Relaxed surfaces of FeF3 (P21/m)

Miller indices refer to the conventional cell with roughly a = 14.4 Å, b = 7.5 Å, c = 7.4 Å, beta = 106.0°. A slab's termination, or an adsorbate's site, needn't be the most stable one. Unless it was free, the lattice is the bulk crystal's, which may come from another functional.

A (100) slab (42 F and 14 Fe atoms), relaxed in r2SCAN+U with the first 20 atoms held:
56
Lattice="7.4241 0 0 0 7.5132 0 0 0 28.0636" pbc="T T F"
F 5.092 0.322 12.156
F 5.092 3.435 12.156
F 2.17 4.074 12.179
F 2.17 7.196 12.179
F 1.453 1.878 13.647
F 7.284 4.102 13.647
F 7.284 7.167 13.647
F 5.033 5.635 13.782
Fe 1.716 0 14.032
Fe 5.428 0 14.032
Fe 1.716 3.757 14.032
Fe 5.428 3.757 14.032
F 5.824 1.878 14.281
F 3.572 0.346 14.417
F 3.572 3.411 14.417
F 1.979 5.635 14.417
F 1.262 0.318 15.885
F 1.262 3.439 15.885
F 5.764 4.079 15.907
F 5.764 7.191 15.907
F 0.028 5.632 6.272
Fe 0.079 5.635 8.02
F 1.337 4.173 8.445
F 1.327 7.09 8.456
F 6.151 4.33 8.582
F 6.139 6.951 8.568
F 5.261 1.879 9.867
F 3.647 4.092 9.913
F 3.646 7.179 9.913
F 2.124 1.879 10.213
Fe 1.782 3.784 10.301
Fe 5.518 3.759 10.306
Fe 1.784 7.489 10.301
Fe 5.519 7.51 10.306
F 1.173 5.635 10.423
F 7.373 0.421 10.716
F 7.374 3.335 10.716
F 5.734 5.636 10.814
F 5.122 1.879 17.25
F 3.484 4.178 17.348
F 3.483 7.092 17.347
F 2.259 1.879 17.64
Fe 1.65 0.027 17.763
Fe 5.338 0.002 17.757
Fe 1.649 3.733 17.762
Fe 5.337 3.754 17.757
F 1.309 5.636 17.851
F 7.209 0.336 18.15
F 7.21 3.423 18.15
F 5.596 5.636 18.197
F 4.706 0.573 19.481
F 4.718 3.195 19.496
F 2.096 0.417 19.618
F 2.105 3.333 19.607
Fe 3.354 1.878 20.044
F 3.405 1.875 21.792

A (100) slab (42 F and 14 Fe atoms), relaxed in r2SCAN+U with the first 16 atoms held:
56
Lattice="7.4241 0 0 0 7.5132 0 0 0 26.6936" pbc="T T F"
F 5.092 0.322 12.156
F 5.092 3.435 12.156
F 2.17 4.074 12.179
F 2.17 7.196 12.179
F 1.453 1.878 13.647
F 7.284 4.102 13.647
F 7.284 7.167 13.647
F 5.033 5.635 13.782
Fe 1.716 0 14.032
Fe 5.428 0 14.032
Fe 1.716 3.757 14.032
Fe 5.428 3.757 14.032
F 5.824 1.878 14.281
F 3.572 0.346 14.417
F 3.572 3.411 14.417
F 1.979 5.635 14.417
F 0.18 5.634 6.831
F 7.289 1.877 6.87
Fe 0.033 3.761 7.437
Fe 0.033 7.505 7.437
F 1.683 0.238 8.382
F 1.684 3.519 8.382
F 5.828 4.007 8.409
F 5.827 7.263 8.409
F 5.242 1.878 9.938
F 3.698 4.181 9.951
F 1.39 5.635 10.032
F 3.698 7.09 9.951
Fe 5.519 0 10.334
Fe 1.877 3.767 10.331
Fe 5.519 3.757 10.334
Fe 1.877 7.503 10.331
F 7.413 0.379 10.508
F 2.26 1.878 10.508
F 7.413 3.378 10.508
F 5.891 5.635 10.642
F 1.271 0.325 15.85
F 1.271 3.432 15.85
F 5.75 4.087 15.876
F 5.75 7.183 15.875
F 5.08 1.879 17.203
F 3.457 4.078 17.222
F 3.457 7.192 17.222
F 1.229 5.635 17.339
Fe 5.29 3.739 17.75
Fe 5.29 0.018 17.75
Fe 1.616 3.772 17.756
Fe 1.616 7.498 17.756
F 1.998 1.879 17.878
F 7.169 0.338 18.013
F 7.168 3.419 18.014
F 5.559 5.635 18.014
F 4.873 0.339 19.413
F 4.873 3.417 19.412
F 1.921 4.091 19.443
F 1.921 7.179 19.443
